Relaxed structures from a DFT study of these cases:
- solid Co(C6H10O)(C5H5) (C6H10O has SMILES C=CCOCC=C); molecular crystal, 4 formula units per primitive cell
- gaseous Co(C6H10O)(C5H5) (C6H10O has SMILES C=CCOCC=C); 4 formula units per primitive cell

They can include metastable forms, forms that only their symmetry keeps from distorting, and reference structures, such as a clean host or a free molecule. Many lattices were held, and may come from another functional.

The crystal (Co(C6H10O)(C5H5)), relaxed in rev-vdW-DF2 with the lattice free:
{"group": "P2_1/c", "cell": {"a": 11.254, "b": 7.359, "c": 13.784, "beta": 125.81}, "sites": [["C", "4e", 0.0539, 0.0318, 0.7384], ["C", "4e", 0.156, 0.1459, 0.5657], ["C", "4e", 0.1643, 0.2158, 0.1421], ["C", "4e", 0.1802, 0.0926, 0.8491], ["C", "4e", 0.2088, 0.7331, 0.2069], ["C", "4e", 0.249, 0.5148, 0.4629], ["C", "4e", 0.2997, 0.0706, 0.6249], ["C", "4e", 0.3134, 0.2018, 0.2461], ["C", "4e", 0.3432, 0.6887, 0.3171], ["C", "4e", 0.3786, 0.7392, 0.4371], ["C", "4e", 0.3971, 0.1663, 0.7357], ["Co", "4e", 0.2268, 0.0376, 0.7309], ["H", "4e", 0.0134, 0.6052, 0.2339], ["H", "4e", 0.0307, 0.6272, 0.826], ["H", "4e", 0.0585, 0.1041, 0.4795], ["H", "4e", 0.0731, 0.1348, 0.1258], ["H", "4e", 0.1213, 0.7041, 0.7079], ["H", "4e", 0.1797, 0.5059, 0.4954], ["H", "4e", 0.1943, 0.2395, 0.867], ["H", "4e", 0.2072, 0.7319, 0.6289], ["H", "4e", 0.3285, 0.5437, 0.092], ["H", "4e", 0.3533, 0.1082, 0.3202], ["H", "4e", 0.3573, 0.0433, 0.0338], ["H", "4e", 0.3992, 0.6123, 0.952], ["H", "4e", 0.4422, 0.6857, 0.3192], ["H", "4e", 0.48, 0.669, 0.5094], ["H", "4e", 0.4865, 0.6392, 0.6991], ["O", "4e", 0.2643, 0.7055, 0.4515]]}

A free molecule (11 C, 1 Co, 15 H and 1 O atoms), relaxed in rev-vdW-DF2:
28
pbc="F F F"
H 2.577 -0.287 -2.362
H 1.441 1.095 -2.373
H 1.428 2.527 -0.694
H 2.553 2.306 0.679
H 0.347 -2.647 -0.519
H 1.785 -1.739 0.172
H 1.773 -0.431 1.706
H 0.322 0.097 2.698
H 0.039 -0.868 -2.223
H 0.012 2.058 1.208
H -1.965 -2.127 1.798
H -2.041 0.515 2.415
H -2.015 -2.319 -0.908
H -2.263 1.923 0.116
H -2.247 0.172 -1.937
O 2.565 0.787 -0.651
C 1.832 0.259 -1.754
C 1.818 1.787 0.037
C 0.856 -1.686 -0.398
C 0.839 0.133 1.735
C 0.71 -0.672 -1.377
C 0.692 1.259 0.887
C -2.04 -1.302 1.094
C -2.093 0.088 1.415
C -2.079 -1.399 -0.329
C -2.208 0.84 0.196
C -2.2 -0.078 -0.88
Co -0.437 -0.291 0.245

A free molecule (11 C, 1 Co, 15 H and 1 O atoms), relaxed in rev-vdW-DF2:
28
pbc="F F F"
H -0.255 -2.356 2.6
H 1.247 -2.21 1.639
H 2.446 -0.372 1.732
H 1.929 0.99 2.77
H -2.546 -0.896 0.068
H -1.92 -0.059 1.579
H -0.794 1.665 1.667
H -0.212 2.679 0.25
H -0.527 -2.336 0.018
H 1.921 1.414 0.209
H -1.052 2.407 -2.125
H 1.554 1.699 -2.031
H -2.525 0.15 -2.24
H 1.714 -1.009 -2.155
H -0.831 -1.955 -2.217
O 0.597 -0.525 2.667
C 0.301 -1.695 1.909
C 1.581 0.267 2.009
C -1.679 -0.628 0.679
C -0.135 1.737 0.799
C -0.529 -1.457 0.675
C 1.086 1.017 0.801
C -0.668 1.39 -2.158
C 0.715 1.01 -2.103
C -1.439 0.208 -2.218
C 0.804 -0.415 -2.153
C -0.536 -0.908 -2.2
Co -0.25 0.187 -0.473
